Relaxed crystal structures

TiWAl2 (I4/mmm), relaxed in r2SCAN:
{"group": "I4/mmm", "cell": {"a": 3.88, "c": 8.194}, "sites": [["Ti", "2a", 0, 0, 0], ["W", "2b", 0, 0, 0.5], ["Al", "4d", 0, 0.5, 0.25]]}

HfNbAl2 (I4/mmm), relaxed in r2SCAN:
{"group": "I4/mmm", "cell": {"a": 4.12, "c": 8.29}, "sites": [["Hf", "2a", 0, 0, 0], ["Nb", "2b", 0, 0, 0.5], ["Al", "4d", 0, 0.5, 0.25]]}

TiVAl2 (I4/mmm), relaxed in r2SCAN:
{"group": "I4/mmm", "cell": {"a": 3.912, "c": 7.998}, "sites": [["Ti", "2a", 0, 0, 0], ["V", "2b", 0, 0, 0.5], ["Al", "4d", 0, 0.5, 0.25]]}

TiTaAl2 (P4/mmm), relaxed in r2SCAN:
{"group": "P4/mmm", "cell": {"a": 3.982, "c": 4.087}, "sites": [["Ti", "1a", 0, 0, 0], ["Ta", "1c", 0.5, 0.5, 0], ["Al", "2e", 0, 0.5, 0.5]]}

TiTaAl2 (Pmmn), relaxed in r2SCAN:
{"group": "Pmmn", "origin": 2, "cell": {"a": 4.644, "b": 5.694, "c": 4.915}, "sites": [["Ti", "2a", 0.25, 0.25, 0.1607], ["Ta", "2b", 0.25, 0.75, 0.1534], ["Al", "4e", 0.25, -0.0025, 0.6584]]}
